Relaxed crystal structures

Ca2Pb (Pnma), relaxed in r2SCAN:
{"group": "Pnma", "cell": {"a": 7.993, "b": 5.108, "c": 9.583}, "sites": [["Ca", "4c", 0.0209, 0.25, 0.6838], ["Ca", "4c", 0.157, 0.25, 0.0718], ["Pb", "4c", 0.2505, 0.25, 0.3927]]}

Ca2Pb (Fm-3m), relaxed in r2SCAN:
{"group": "Fm-3m", "cell": {"a": 7.589}, "sites": [["Ca", "8c", 0.25, 0.25, 0.25], ["Pb", "4a", 0, 0, 0]]}

CaMgPb (Pnma), relaxed in r2SCAN:
{"group": "Pnma", "cell": {"a": 7.933, "b": 4.729, "c": 8.874}, "sites": [["Ca", "4c", 0.0208, 0.25, 0.6829], ["Mg", "4c", 0.1407, 0.25, 0.0612], ["Pb", "4c", 0.2629, 0.25, 0.3827]]}

Ca3MgPb2 (I-42d), relaxed in r2SCAN:
{"group": "I-42d", "cell": {"a": 7.414, "c": 14.797}, "sites": [["Mg", "4a", 0, 0, 0], ["Ca", "4b", 0, 0, 0.5], ["Ca", "8c", 0, 0, 0.248], ["Pb", "8d", 0.2419, 0.25, 0.125]]}

SrCaPb (Pnma), relaxed in r2SCAN:
{"group": "Pnma", "cell": {"a": 8.516, "b": 5.209, "c": 9.665}, "sites": [["Sr", "4c", 0.021, 0.25, 0.6818], ["Ca", "4c", 0.1486, 0.25, 0.0714], ["Pb", "4c", 0.2648, 0.25, 0.3917]]}

SrCa5Pb3 (Imm2), relaxed in r2SCAN:
{"group": "Imm2", "cell": {"a": 5.423, "b": 16.277, "c": 7.672}, "sites": [["Sr", "2a", 0, 0, 0], ["Ca", "4d", 0, 0.3337, -0.0058], ["Ca", "2a", 0, 0, 0.5014], ["Ca", "4d", 0, 0.3313, 0.4932], ["Pb", "2b", 0, 0.5, 0.7557], ["Pb", "4d", 0, 0.1694, 0.7422]]}
